Relaxed structures from a DFT study of one Nb atom on free-standing monolayer 1H-NbS2 with one S vacancy in the upper face

They can include metastable forms and reference structures, such as a clean host or a free molecule. Learned potentials proposed many of the starting structures, and made any amorphous part.

A slab (Nb17S31, net moment 2 μB), relaxed in rev-vdW-DF2:
48
Lattice="13.3287 0 0 -6.6643 11.543 0 0 0 17" pbc="T T F"
S 13.283 0.021 6.636
S 9.955 0.008 6.786
S 11.629 2.911 6.789
S 1.678 2.953 6.803
S -4.973 8.636 6.841
S 4.943 8.603 6.806
S -3.304 11.519 6.831
S 6.654 0.005 6.879
S 4.981 2.9 6.922
S 8.306 2.896 6.863
S -0.008 5.794 6.88
S 3.351 5.755 6.935
S 6.642 5.772 6.924
S 9.978 5.771 6.887
S 1.637 8.637 6.879
S -1.68 8.655 6.877
Nb 1.598 0.912 8.219
Nb 6.664 9.698 8.227
Nb 11.637 0.97 8.265
Nb 5.011 0.962 8.441
Nb 8.331 0.987 8.426
Nb -0.027 3.8 8.375
Nb 9.971 3.826 8.431
Nb -1.681 6.74 8.449
Nb -3.324 9.609 8.438
Nb -0.02 9.619 8.443
Nb 3.353 9.657 8.371
Nb 3.284 3.804 8.48
Nb 6.702 3.821 8.487
Nb 1.653 6.73 8.467
Nb 8.33 6.713 8.453
Nb 5.006 6.783 8.481
S 10.083 0.017 9.927
S 11.686 2.791 9.929
S 3.285 0.044 10.027
S 6.68 0.01 9.999
S 1.543 2.714 9.957
S 4.979 2.879 10.022
S 8.348 2.867 10.035
S -0.013 5.721 9.99
S 9.99 5.743 10.006
S 3.338 5.761 10.033
S 6.652 5.779 10.028
S -1.704 8.674 10.023
S 1.696 8.682 9.985
S 8.259 8.676 10.033
S 5.072 8.834 9.956
Nb -5.65 10.963 10.364

A slab (Nb17S31, net moment 2 μB), relaxed in rev-vdW-DF2:
48
Lattice="13.3287 0 0 -6.6643 11.543 0 0 0 17" pbc="T T F"
S 6.665 11.527 6.635
S 3.398 0.008 6.808
S 9.92 0.003 6.804
S 1.665 2.939 6.843
S -1.671 2.952 6.837
S -4.991 8.645 6.798
S 4.996 8.645 6.793
S 6.663 0.048 6.934
S 4.996 2.896 6.934
S 8.314 2.894 6.92
S -3.339 5.787 6.881
S 0.001 5.787 6.882
S 3.338 5.779 6.889
S 6.656 5.776 6.87
S -1.646 8.659 6.876
S 1.643 8.662 6.887
Nb 1.591 0.942 8.236
Nb 11.731 0.951 8.215
Nb 6.671 9.634 8.275
Nb 0.006 3.875 8.441
Nb 9.973 3.887 8.443
Nb -1.666 6.738 8.446
Nb 8.305 6.74 8.432
Nb 5.016 6.753 8.439
Nb -3.367 9.648 8.376
Nb 3.386 9.637 8.372
Nb 4.952 0.961 8.484
Nb 8.384 0.971 8.478
Nb 3.332 3.883 8.46
Nb 6.664 3.918 8.491
Nb 1.664 6.726 8.451
Nb -0.012 9.636 8.465
S 8.269 8.75 9.928
S 5.065 8.754 9.937
S 3.141 0.002 9.962
S 6.669 0.033 10.034
S 10.196 0.004 9.953
S 1.674 2.83 10.043
S 11.634 2.845 10.022
S 4.987 2.899 10.028
S 8.334 2.898 10.026
S -0.003 5.754 10.023
S 3.352 5.807 10.016
S 6.66 5.823 10.039
S 9.976 5.804 10.005
S -1.709 8.688 9.992
S 1.71 8.699 9.981
Nb -0.026 1.186 10.365

A slab (Nb17S31, net moment 2 μB), relaxed in rev-vdW-DF2:
48
Lattice="13.3287 0 0 -6.6643 11.543 0 0 0 17" pbc="T T F"
S 4.767 8.49 6.727
S -4.805 8.637 6.835
S 3.119 11.507 6.809
S -1.628 3.058 6.87
S 5.008 2.888 7.049
S 8.305 2.903 7.047
S 3.29 5.699 7.028
S 6.686 5.73 7.015
S -0.016 5.799 7.035
S 9.974 5.784 7.045
S 1.582 8.643 6.976
S -1.657 8.689 7.046
S 6.614 0.035 7.075
S 3.392 0.051 7.081
S 1.72 2.907 7.062
S 0.109 0.052 7.707
Nb 6.545 9.234 8.044
Nb 11.341 1.06 8.176
Nb 4.987 6.666 8.519
Nb 3.268 9.6 8.45
Nb 8.302 0.983 8.595
Nb 6.629 3.835 8.64
Nb 9.99 3.845 8.57
Nb 0.007 3.865 8.566
Nb -1.681 6.772 8.596
Nb 1.682 6.757 8.58
Nb 8.289 6.782 8.566
Nb -3.333 9.638 8.594
Nb 0.021 9.648 8.612
Nb 5.039 1.037 8.687
Nb 1.939 1.121 8.746
Nb 3.397 3.846 8.658
S 11.725 2.741 10.038
S 4.989 8.689 10.016
S 8.122 8.905 10.023
Nb 5.867 10.928 9.998
S -0.008 5.776 10.139
S 6.666 5.818 10.136
S 9.966 5.793 10.132
S 1.72 8.69 10.128
S 3.472 11.51 10.102
S 6.706 0.008 10.202
S 8.368 2.898 10.163
S 3.34 5.809 10.157
S -1.688 8.686 10.168
S 5.028 2.923 10.267
S 1.637 2.957 10.253
S -3.29 11.519 10.273

A slab (Nb17S31, net moment 2 μB), relaxed in rev-vdW-DF2:
48
Lattice="13.3287 0 0 -6.6643 11.543 0 0 0 17" pbc="T T F"
S -1.009 3.211 6.102
S 1.93 2.922 6.922
S -3.127 11.51 7.02
S -0.022 5.893 7.099
S 8.367 8.573 7.129
S 5.188 2.908 7.235
S 3.439 5.79 7.222
S -1.634 8.62 7.194
S 4.904 8.587 7.203
S 6.685 5.741 7.346
S 1.632 8.595 7.25
S 8.649 2.771 7.443
S 9.964 5.629 7.445
S 0.14 11.541 7.351
Nb 11.061 2.037 7.571
S 13.086 0.247 7.748
S 3.327 11.412 7.654
Nb 0.099 3.788 8.324
Nb 1.921 0.999 8.412
Nb 6.648 9.52 8.559
Nb 3.415 3.839 8.709
Nb 1.679 6.622 8.746
Nb -3.346 9.607 8.683
Nb 5.06 0.973 8.773
Nb -1.685 6.755 8.796
Nb -0.035 9.568 8.838
Nb 6.74 3.818 8.906
Nb 8.296 6.744 8.892
Nb 5.002 6.783 8.863
Nb 3.186 9.379 8.945
Nb 8.278 0.881 9.121
Nb 9.8 3.935 9.32
Nb 11.471 0.085 9.69
S 11.784 2.576 9.873
S 1.619 2.79 10.045
S 3.233 0.009 10.197
S -0.064 5.524 10.163
S 3.322 5.695 10.343
S -5.054 8.807 10.273
S 4.979 2.875 10.353
S 6.63 5.806 10.436
S 1.529 8.415 10.425
S -1.744 8.657 10.351
S 5.137 9.055 10.45
S -0.179 11.453 10.464
S -3.316 5.949 10.571
S 8.234 2.828 10.707
S 2.861 11.222 10.898

A slab (Nb17S31, net moment 2 μB), relaxed in rev-vdW-DF2:
48
Lattice="13.3287 0 0 -6.6643 11.543 0 0 0 17" pbc="T T F"
Nb 5.191 10.702 6.504
S 9.801 0.052 7.098
S 4.945 8.473 7.095
S 11.661 2.879 7.174
S 1.623 8.634 7.196
S 8.324 8.663 7.172
S 3.39 0.04 7.286
S 6.616 0.031 7.279
S 1.729 2.913 7.284
S 5.002 2.888 7.263
S 8.304 2.917 7.281
S 0.005 5.75 7.267
S 3.335 5.717 7.281
S 6.676 5.736 7.283
S 9.97 5.757 7.259
S -1.683 8.678 7.262
S 0.2 0.115 7.707
Nb 3.269 9.586 8.722
Nb 8.277 0.998 8.836
Nb 11.485 1.002 8.751
Nb -0.011 3.803 8.81
Nb 10.021 3.82 8.812
Nb -1.679 6.738 8.802
Nb 1.7 6.747 8.816
Nb 5.001 6.68 8.837
Nb 8.312 6.776 8.811
Nb 6.612 9.448 8.751
Nb -3.378 9.631 8.814
Nb 0.022 9.642 8.814
Nb 5.013 1.04 8.885
Nb 1.906 1.097 8.936
Nb 3.403 3.822 8.884
Nb 6.608 3.815 8.865
S 4.977 8.68 10.329
S 3.336 11.519 10.329
S -1.629 2.824 10.371
S 8.353 2.892 10.395
S -0.003 5.766 10.351
S 3.332 5.785 10.409
S 6.679 5.79 10.393
S 9.978 5.762 10.356
S -5.035 8.719 10.375
S -1.67 8.661 10.359
S 1.688 8.674 10.358
S 0.01 11.536 10.411
S 1.653 2.945 10.466
S 5.022 2.901 10.496
S -3.287 11.502 10.469

A slab (Nb17S31, net moment 2 μB), relaxed in rev-vdW-DF2:
48
Lattice="13.3287 0 0 -6.6643 11.543 0 0 0 17" pbc="T T F"
S 5.028 2.922 6.733
S 1.638 2.957 6.746
S -3.287 11.518 6.729
S 6.706 0.007 6.801
S 8.368 2.897 6.841
S 3.341 5.809 6.842
S -1.686 8.685 6.836
S -0.007 5.776 6.862
S 6.668 5.818 6.866
S 9.965 5.79 6.867
S 1.719 8.691 6.876
S 3.463 11.512 6.906
S 11.728 2.733 6.964
S 4.99 8.694 6.982
S 8.125 8.902 6.976
Nb 5.856 10.94 7.003
Nb 5.04 1.036 8.317
Nb 1.943 1.123 8.253
Nb 3.398 3.848 8.341
Nb 8.297 0.984 8.411
Nb 6.623 3.832 8.362
Nb 9.993 3.845 8.431
Nb 0.006 3.864 8.434
Nb -1.682 6.769 8.405
Nb 1.685 6.756 8.421
Nb 8.291 6.784 8.434
Nb -3.334 9.637 8.408
Nb 0.021 9.649 8.393
Nb 4.986 6.668 8.48
Nb 3.267 9.599 8.553
Nb 11.337 1.06 8.834
Nb 6.544 9.239 8.951
S 0.11 0.055 9.289
S 6.611 0.034 9.932
S 3.392 0.051 9.921
S 1.721 2.908 9.937
S 5.006 2.889 9.955
S 8.306 2.906 9.955
S 3.293 5.699 9.973
S 6.686 5.731 9.984
S -0.016 5.799 9.965
S 9.971 5.783 9.956
S 1.583 8.64 10.026
S -1.658 8.686 9.956
S -1.625 3.06 10.133
S -4.808 8.638 10.165
S 3.115 11.504 10.198
S 4.772 8.489 10.271

A slab (Nb17S31, net moment 2 μB), relaxed in rev-vdW-DF2:
48
Lattice="13.3287 0 0 -6.6643 11.543 0 0 0 17" pbc="T T F"
S 1.6 3.247 6.552
S 8.384 3.249 6.555
S -3.196 11.303 6.554
S -0.158 11.299 6.556
S 4.999 2.963 6.741
S -3.314 5.892 6.9
S -0.034 5.89 6.899
S 3.335 5.885 6.908
S 6.647 5.886 6.907
S -1.674 8.592 6.895
S 1.799 8.703 7.081
S 8.179 8.702 7.08
S 4.99 8.731 7.205
S -6.582 11.465 7.367
S 3.23 11.469 7.367
S 11.655 2.291 7.518
Nb 2.042 1.249 7.655
Nb 7.932 1.248 7.651
Nb 4.982 1.009 8.224
Nb 3.326 3.892 8.348
Nb 6.667 3.907 8.353
Nb -0.072 4.056 8.43
Nb 10.051 4.059 8.432
Nb -3.315 9.594 8.422
Nb -0.038 9.596 8.425
Nb -1.674 6.741 8.543
Nb 1.679 6.718 8.539
Nb 8.303 6.719 8.54
Nb 4.987 6.681 8.58
Nb 3.392 9.519 8.9
Nb 6.587 9.522 8.898
Nb -0.276 1.19 9.351
Nb 10.259 1.19 9.35
S 3.2 0.102 9.709
S 6.777 0.105 9.706
S 1.582 2.703 9.745
S 8.398 2.697 9.741
S 4.994 2.841 9.861
S -1.675 8.735 10.046
S 3.283 5.641 10.064
S 6.697 5.644 10.068
S 0.019 5.777 10.101
S 9.962 5.779 10.104
S -4.929 8.68 10.183
S 1.578 8.681 10.185
S -1.675 3.079 10.299
S 4.989 8.236 10.37
S 4.989 11.044 10.448

A slab (Nb17S31, net moment 2 μB), relaxed in rev-vdW-DF2:
48
Lattice="13.3287 0 0 -6.6643 11.543 0 0 0 17" pbc="T T F"
S 8.282 3.259 6.604
S -1.621 3.12 6.718
S -0.19 11.357 6.804
S 3.354 0.003 7.008
S 1.653 2.908 6.975
S 4.919 2.901 6.965
S -3.322 5.932 6.966
S 6.623 5.891 6.998
S -6.504 11.363 7.038
S 0.062 5.842 7.059
S 3.304 5.783 7.098
S -5.023 8.703 7.114
S -1.649 8.656 7.069
S 1.787 8.687 7.197
S 5.003 8.651 7.194
S 3.237 11.523 7.472
Nb 7.934 1.331 7.855
Nb 11.873 1.193 8.054
Nb 9.992 3.941 8.363
Nb 1.765 1.024 8.529
Nb 5.004 0.999 8.547
Nb -0.015 3.869 8.54
Nb 6.587 3.911 8.457
Nb 3.301 3.803 8.613
Nb -1.654 6.736 8.616
Nb 8.311 6.734 8.597
Nb -3.309 9.638 8.634
Nb 0.019 9.611 8.626
Nb 1.662 6.705 8.707
Nb 4.999 6.679 8.671
Nb 6.664 9.529 8.784
Nb 3.468 9.504 8.913
Nb 9.778 0.965 9.801
S 7.034 0.114 9.948
S 8.309 2.899 9.888
S 11.506 2.787 9.992
S 1.595 2.827 10.149
S 5.025 2.892 10.105
S 9.989 5.696 10.091
S 5.197 11.166 10.097
S 3.352 0.036 10.155
S -0.032 5.707 10.192
S 3.312 5.687 10.218
S 6.707 5.694 10.155
S -4.962 8.641 10.242
S -1.634 8.665 10.195
S 1.67 8.675 10.295
S 5.063 8.363 10.396

A slab (Nb17S31, net moment 2 μB), relaxed in rev-vdW-DF2:
48
Lattice="13.3287 0 0 -6.6643 11.543 0 0 0 17" pbc="T T F"
S 8.302 3.223 6.193
S -1.636 3.262 6.156
S -0.137 11.391 6.332
S 1.743 2.985 6.44
S 3.364 0.004 6.458
S 4.996 2.942 6.47
S -3.316 5.926 6.491
S 6.638 5.884 6.545
S 3.385 5.845 6.639
S 0.109 5.883 6.567
S -4.978 8.636 6.585
S -1.635 8.654 6.565
S 1.826 8.723 6.809
S 4.951 8.697 6.806
S 6.787 11.318 6.986
S 3.328 11.465 7.187
Nb 8.029 1.277 7.46
Nb 11.868 1.394 7.46
Nb 10.025 3.968 7.903
Nb 4.986 1.019 8.016
Nb 1.852 1.123 7.997
Nb 0.078 3.915 8.036
Nb 6.646 3.937 8.017
Nb 3.369 3.837 8.116
Nb -1.621 6.72 8.124
Nb 8.343 6.711 8.148
Nb -3.3 9.64 8.116
Nb -0.01 9.613 8.14
Nb 1.724 6.696 8.244
Nb 5.06 6.708 8.244
Nb 6.772 9.321 8.291
Nb 3.414 9.532 8.665
S 6.856 0.115 9.442
Nb 9.935 1.031 9.448
S 11.695 2.723 9.495
S 8.375 2.872 9.461
S 3.356 0.056 9.633
S 5.064 2.882 9.619
S 10.042 5.681 9.635
S 1.67 2.888 9.658
S -0.002 5.718 9.711
S 6.741 5.685 9.727
S -1.647 8.666 9.696
S 3.379 5.707 9.764
S -4.836 8.612 9.797
S 1.533 8.59 9.873
S 5.213 8.485 9.974
S 3.516 10.789 10.844

A slab (Nb17S31, net moment 2 μB), relaxed in rev-vdW-DF2:
48
Lattice="13.3287 0 0 -6.6643 11.543 0 0 0 17" pbc="T T F"
S -1.624 3.455 6.102
S 8.332 2.998 6.294
S -0.144 11.44 6.43
S -3.344 5.971 6.537
S 1.389 2.566 6.551
S 4.952 2.898 6.565
S 6.664 5.794 6.648
S 0.141 6.012 6.576
S -1.705 8.725 6.649
S 3.393 5.819 6.658
S -3.489 11.516 6.728
S 8.274 8.738 6.803
S 1.848 8.837 6.838
S 5.057 8.746 6.955
S 10.325 0.05 7.128
Nb 12.324 1.568 7.311
Nb 8.157 1.087 7.682
Nb 10.041 3.932 7.88
Nb 4.972 0.986 8.108
Nb 3.29 3.819 8.137
Nb 6.728 3.798 8.094
Nb 0.135 4.095 8.056
Nb 8.353 6.674 8.228
Nb -1.639 6.789 8.163
Nb -0.028 9.625 8.205
Nb 5.047 6.666 8.291
Nb 1.769 6.778 8.254
Nb -3.329 9.637 8.318
Nb 1.745 1.024 8.442
Nb 6.76 9.381 8.587
Nb 3.434 9.564 8.676
S 12.992 0.088 9.252
S -1.555 2.956 9.347
Nb 10.431 0.946 9.429
S 6.772 0.099 9.556
S 8.589 2.668 9.559
S 5.035 2.884 9.654
S -3.261 5.651 9.65
S 1.679 3.002 9.797
S 6.74 5.597 9.765
S 3.37 5.67 9.778
S 0.036 5.833 9.751
S -1.618 8.648 9.807
S 3.424 0.011 9.872
S 1.55 8.616 9.901
S -4.867 8.495 9.98
S 5.099 8.412 10.077
S 3.38 10.811 10.898

A slab (Nb17S31, net moment 2 μB), relaxed in rev-vdW-DF2:
48
Lattice="13.3287 0 0 -6.6643 11.543 0 0 0 17" pbc="T T F"
S -3.516 10.788 6.146
S 8.119 8.476 7.014
S -1.53 8.592 7.123
S 9.954 5.707 7.236
S 4.83 8.61 7.191
S -0.008 5.718 7.291
S 6.583 5.678 7.264
S 1.645 8.671 7.308
S 9.992 0.061 7.384
S -1.672 2.894 7.359
S 8.273 2.877 7.378
S 3.275 5.682 7.361
S 6.509 0.103 7.548
Nb 3.354 1.036 7.538
S 1.612 2.736 7.514
S 4.941 2.856 7.512
Nb -3.416 9.53 8.325
Nb 8.26 6.701 8.748
Nb 6.557 9.315 8.689
Nb -1.727 6.704 8.761
Nb 4.982 6.708 8.841
Nb 9.953 3.851 8.891
Nb 1.613 6.72 8.877
Nb 0.001 9.604 8.868
Nb 3.3 9.641 8.881
Nb 8.335 1.028 8.991
Nb 11.478 1.137 9.031
Nb -0.081 3.925 8.977
Nb 6.677 3.92 8.97
Nb 3.296 3.965 9.088
Nb 5.286 1.262 9.501
Nb 1.456 1.405 9.553
S -3.345 11.461 9.795
S 6.542 11.314 9.993
S -4.956 8.694 10.179
S -1.837 8.73 10.195
S -0.116 5.892 10.443
S 6.683 5.875 10.44
S 9.938 5.854 10.361
S 4.984 8.633 10.405
S 1.639 8.657 10.435
S 8.326 2.947 10.53
S 3.312 5.925 10.498
S 3.3 11.538 10.546
S 11.576 3.003 10.577
S 0.13 11.399 10.663
S 5.022 3.203 10.782
S 1.637 3.274 10.854

A slab (Nb17S31, net moment 2 μB), relaxed in rev-vdW-DF2:
48
Lattice="13.3287 0 0 -6.6643 11.543 0 0 0 17" pbc="T T F"
S 8.269 8.372 6.613
S -1.673 8.684 6.71
S 9.976 0.048 6.846
S 0.019 5.705 6.809
S 6.621 5.698 6.838
S 10.011 5.697 6.778
S 1.631 8.665 6.808
S 4.964 8.653 6.76
S -1.617 2.831 6.851
S 8.301 2.895 6.891
S 3.336 5.701 6.896
S -5.177 11.153 6.88
S 6.297 0.116 7.041
S 1.825 2.782 6.975
S 5.007 2.897 7.102
Nb 3.557 0.948 7.176
Nb -3.459 9.5 8.115
Nb 6.661 9.552 8.222
Nb -1.672 6.71 8.297
Nb 8.322 6.685 8.33
Nb 8.303 0.999 8.446
Nb 0.026 3.841 8.444
Nb 10.01 3.824 8.386
Nb 1.648 6.725 8.377
Nb 5.016 6.733 8.393
Nb -0.026 9.613 8.373
Nb 3.311 9.654 8.359
Nb 11.587 1.023 8.466
Nb 6.727 3.906 8.531
Nb 3.319 3.939 8.621
Nb 1.425 1.171 8.907
Nb 5.393 1.329 9.139
S -3.251 11.537 9.521
S -1.781 8.685 9.814
S 8.317 8.651 9.814
S -3.31 5.789 9.907
S -0.065 5.828 9.927
S 1.654 8.653 9.918
S 5.018 8.702 9.879
S 9.976 0.015 9.979
S -1.663 2.911 10.008
S 8.403 2.904 10.023
S 3.322 5.927 10.022
S 6.696 5.888 9.995
S 6.506 11.362 9.986
S 0.181 11.353 10.196
S 1.626 3.091 10.262
S 5.033 3.254 10.387

A slab (Nb17S31, net moment 2 μB), relaxed in rev-vdW-DF2:
48
Lattice="13.3287 0 0 -6.6643 11.543 0 0 0 17" pbc="T T F"
S 8.335 8.236 6.632
S -4.997 11.044 6.552
S 1.669 3.077 6.699
S -1.586 8.68 6.818
S 4.924 8.681 6.815
S 6.628 5.642 6.936
S 10.04 5.643 6.933
S -0.023 5.78 6.895
S 3.364 5.778 6.897
S 1.669 8.736 6.954
S 8.337 2.841 7.139
S 6.545 0.101 7.292
S 10.123 0.104 7.294
S 4.927 2.702 7.253
S 11.741 2.698 7.257
Nb 0.274 1.191 7.649
Nb 3.068 1.19 7.649
Nb -3.398 9.523 8.104
Nb 6.738 9.519 8.102
Nb 8.331 6.681 8.422
Nb -1.681 6.719 8.461
Nb 1.671 6.742 8.456
Nb 5.023 6.718 8.46
Nb 10.01 3.905 8.647
Nb 0.067 4.06 8.565
Nb 3.272 4.056 8.567
Nb 0.03 9.594 8.58
Nb 3.308 9.595 8.575
Nb 6.671 3.893 8.65
Nb 8.329 1.008 8.775
Nb 5.387 1.248 9.345
Nb 11.277 1.248 9.348
S 1.671 2.292 9.48
S -3.238 11.466 9.633
S 6.575 11.47 9.633
S -4.994 8.731 9.797
S -1.805 8.702 9.922
S 5.143 8.703 9.92
S -3.337 5.885 10.094
S 0.031 5.892 10.099
S 3.311 5.889 10.099
S 6.679 5.885 10.092
S 1.672 8.592 10.106
S 8.34 2.961 10.259
S -1.6 3.249 10.443
S 4.945 3.247 10.446
S 0.151 11.304 10.448
S 3.189 11.299 10.443

A slab (Nb17S31, net moment 2 μB), relaxed in rev-vdW-DF2:
48
Lattice="13.3287 0 0 -6.6643 11.543 0 0 0 17" pbc="T T F"
Nb -0.02 1.677 6.505
S 1.789 3.006 7.094
S 11.515 3.019 7.097
S -0.008 5.805 7.195
S -3.35 11.531 7.171
S 3.332 11.534 7.173
S 6.656 0.016 7.257
S 5.026 2.879 7.283
S 8.282 2.877 7.28
S 3.373 5.782 7.28
S 6.655 5.751 7.261
S 9.937 5.783 7.277
S -1.7 8.646 7.26
S 1.681 8.65 7.266
S 4.999 8.574 7.284
S 8.316 8.571 7.285
S 6.656 11.296 7.713
Nb -0.009 3.904 8.722
Nb 4.945 0.942 8.81
Nb 8.36 0.939 8.812
Nb 1.781 1.077 8.752
Nb 11.532 1.085 8.751
Nb 3.371 3.856 8.836
Nb 9.929 3.861 8.835
Nb -1.683 6.688 8.813
Nb 1.663 6.684 8.815
Nb -3.373 9.638 8.812
Nb -0.019 9.613 8.8
Nb 3.359 9.637 8.809
Nb 6.657 3.898 8.863
Nb 5.048 6.67 8.883
Nb 8.262 6.666 8.883
Nb 6.661 9.326 8.937
S -1.652 2.882 10.329
S 1.627 2.878 10.33
S 1.662 8.649 10.35
S 6.656 0.006 10.355
S 4.981 2.849 10.391
S 8.329 2.847 10.394
S -0.011 5.73 10.358
S 3.312 5.75 10.408
S 10 5.752 10.409
S -1.679 8.644 10.357
S -3.411 11.528 10.375
S 3.399 11.527 10.37
S 6.655 5.727 10.495
S -4.946 8.622 10.468
S 4.932 8.623 10.466

A slab (Nb17S31, net moment 2 μB), relaxed in rev-vdW-DF2:
48
Lattice="13.3287 0 0 -6.6643 11.543 0 0 0 17" pbc="T T F"
S -1.025 3.321 6.138
S 9.488 0.528 6.361
S 1.892 2.837 7.041
S 5.091 2.896 7.245
S 0.094 6.011 7.232
S -0.081 11.432 7.224
S -3.258 11.511 7.159
S 3.455 5.798 7.348
S -1.633 8.648 7.322
S 6.753 5.754 7.449
S 8.318 8.61 7.361
Nb 10.957 2.169 7.478
S 8.661 3.104 7.478
S -3.269 5.737 7.618
S 5.079 8.521 7.606
S 2.018 8.869 7.677
Nb 4.001 10.631 7.788
S 12.822 0.255 8.15
Nb 0.16 3.875 8.391
Nb 1.773 0.915 8.605
Nb 8.189 0.932 8.653
Nb 5.031 0.974 8.802
Nb 3.373 3.828 8.795
Nb -3.336 9.67 8.847
Nb 6.662 3.737 8.912
Nb 1.763 6.649 8.94
Nb -0.003 9.587 8.912
Nb -1.586 6.846 8.975
Nb 8.359 6.778 9.047
Nb 6.807 9.526 8.965
Nb 5.072 6.541 9.072
Nb 9.746 4.04 9.535
S 11.694 2.735 9.726
Nb 3.385 8.961 9.839
S 3.303 11.377 9.968
S 1.558 2.777 10.156
S 3.262 0.069 10.332
S 0.019 5.532 10.296
S 4.964 2.826 10.426
S 0.004 11.521 10.378
S 3.325 5.595 10.54
S -1.679 8.748 10.492
S -4.9 8.761 10.547
S 8.211 2.636 10.604
S 6.794 5.6 10.574
S -3.219 6.011 10.755
S 1.34 8.432 10.784
S 5.406 8.444 10.862

A slab (Nb17S31, net moment 2 μB), relaxed in rev-vdW-DF2:
48
Lattice="13.3287 0 0 -6.6643 11.543 0 0 0 17" pbc="T T F"
S 8.334 3.229 6.113
S -1.526 3.042 6.324
S -0.16 11.39 6.301
S 4.963 2.944 6.417
S 3.3 0.007 6.55
S 1.706 2.928 6.528
S -3.278 5.905 6.461
S 6.648 5.931 6.489
S 0.091 5.832 6.588
S 3.364 5.856 6.609
S -1.646 8.667 6.587
S -5.004 8.773 6.636
S 1.827 8.714 6.804
S 5.004 8.815 6.836
S 3.299 11.452 7.192
Nb 8.018 1.301 7.377
Nb 11.911 1.194 7.769
Nb 10.057 3.926 7.874
Nb 6.627 3.952 7.928
Nb 5.037 1.055 8.002
Nb 0.059 3.877 8.103
Nb 3.398 3.858 8.103
Nb -1.629 6.719 8.121
Nb 8.36 6.733 8.085
Nb 0.009 9.613 8.142
Nb 1.889 1.134 8.179
Nb 1.718 6.687 8.239
Nb 5.046 6.738 8.191
Nb -3.29 9.658 8.182
Nb 6.778 9.36 8.404
Nb 3.401 9.524 8.675
S 0.076 0.015 9.254
S 6.951 0.13 9.412
S 8.349 2.908 9.37
Nb 9.819 0.993 9.477
S 11.582 2.773 9.588
S 5.106 2.917 9.592
S 6.75 5.696 9.641
S 10.022 5.672 9.592
S 3.496 0.062 9.706
S 1.747 2.966 9.731
S -0.007 5.724 9.723
S 3.402 5.724 9.739
S -1.609 8.652 9.71
S -4.82 8.543 9.835
S 1.529 8.571 9.874
S 5.188 8.434 9.99
S 3.462 10.765 10.887

A slab (Nb17S31, net moment 2 μB), relaxed in rev-vdW-DF2:
48
Lattice="13.3287 0 0 -6.6643 11.543 0 0 0 17" pbc="T T F"
S -3.462 10.762 6.117
S 8.141 8.433 7.009
S -1.531 8.57 7.132
S 4.817 8.55 7.171
S 9.836 0.067 7.303
S 11.579 2.97 7.281
S 0.001 5.721 7.285
S 9.928 5.726 7.271
S 1.611 8.653 7.294
S 1.732 2.775 7.415
S 8.218 2.916 7.409
S 3.302 5.672 7.417
S 6.574 5.695 7.357
Nb 3.487 0.998 7.522
S 6.394 0.125 7.589
S 4.972 2.902 7.622
S 13.238 0.015 7.752
Nb -3.401 9.524 8.333
Nb 6.565 9.362 8.595
Nb 11.441 1.146 8.839
Nb -1.72 6.691 8.773
Nb 8.276 6.738 8.81
Nb 3.283 9.66 8.822
Nb -0.06 3.873 8.91
Nb 9.915 3.858 8.903
Nb 1.616 6.721 8.885
Nb 4.968 6.736 8.914
Nb -0.015 9.605 8.867
Nb 8.293 1.051 9.002
Nb 3.261 3.923 9.129
Nb 6.695 3.948 9.071
Nb 1.409 1.195 9.237
Nb 5.304 1.298 9.613
S -3.306 11.452 9.806
S -1.833 8.717 10.207
S -5.005 8.807 10.171
S -0.097 5.832 10.423
S -3.371 5.856 10.394
S 1.648 8.667 10.42
S 5.005 8.777 10.361
S 10.028 0.006 10.458
S 11.613 2.939 10.483
S 3.278 5.903 10.536
S 6.675 5.926 10.512
S 8.354 2.946 10.587
S 1.524 3.039 10.689
S 0.153 11.391 10.699
S 4.988 3.223 10.883
